Relaxed crystal structures

Sr4LaTe5 (I4/mmm), relaxed in r2SCAN+rVV10:
{"group": "I4/mmm", "cell": {"a": 4.667, "c": 33.144}, "sites": [["Sr", "4e", 0, 0, 0.1997], ["Sr", "4e", 0, 0, 0.4005], ["La", "2a", 0, 0, 0], ["Te", "2b", 0, 0, 0.5], ["Te", "4e", 0, 0, 0.0987], ["Te", "4e", 0, 0, 0.3003]]}

SrZr4Te8 (C2/m), relaxed in r2SCAN+rVV10:
{"group": "C2/m", "cell": {"a": 13.918, "b": 8.037, "c": 10.502, "beta": 130.87}, "sites": [["Sr", "2a", 0, 0, 0], ["Zr", "4h", 0, 0.2612, 0.5], ["Zr", "4i", 0.2539, 0, 0.5003], ["Te", "4i", 0.0261, 0, 0.7156], ["Te", "4i", 0.4706, 0, 0.2703], ["Te", "8j", 0.2246, 0.2555, 0.2766]]}

SrZr4Te8 (C2/m), relaxed in PBEsol:
{"group": "C2/m", "cell": {"a": 13.611, "b": 7.851, "c": 10.54, "beta": 129.81}, "sites": [["Sr", "2a", 0, 0, 0], ["Zr", "4h", 0, 0.2596, 0.5], ["Zr", "4i", 0.2523, 0, 0.4981], ["Te", "4i", 0.0265, 0, 0.7158], ["Te", "4i", 0.4725, 0, 0.2742], ["Te", "8j", 0.2248, 0.2561, 0.2781]]}

Sr4LaTe5 (I4/m), relaxed in r2SCAN+rVV10:
{"group": "I4/m", "cell": {"a": 10.449, "c": 6.596}, "sites": [["La", "2a", 0, 0, 0], ["Sr", "8h", 0.1996, 0.4015, 0], ["Te", "2b", 0, 0, 0.5], ["Te", "8h", 0.2962, 0.0991, 0]]}

Sr4CaTe5 (I4/m), relaxed in r2SCAN+rVV10:
{"group": "I4/m", "cell": {"a": 10.439, "c": 6.613}, "sites": [["Ca", "2a", 0, 0, 0], ["Sr", "8h", 0.2002, 0.4022, 0], ["Te", "2b", 0, 0, 0.5], ["Te", "8h", 0.2931, 0.0974, 0]]}

Y4ZnTe3 (Pm-3m), relaxed in r2SCAN+rVV10:
{"group": "Pm-3m", "cell": {"a": 6.085}, "sites": [["Zn", "1a", 0, 0, 0], ["Y", "3d", 0.5, 0, 0], ["Y", "1b", 0.5, 0.5, 0.5], ["Te", "3c", 0, 0.5, 0.5]]}
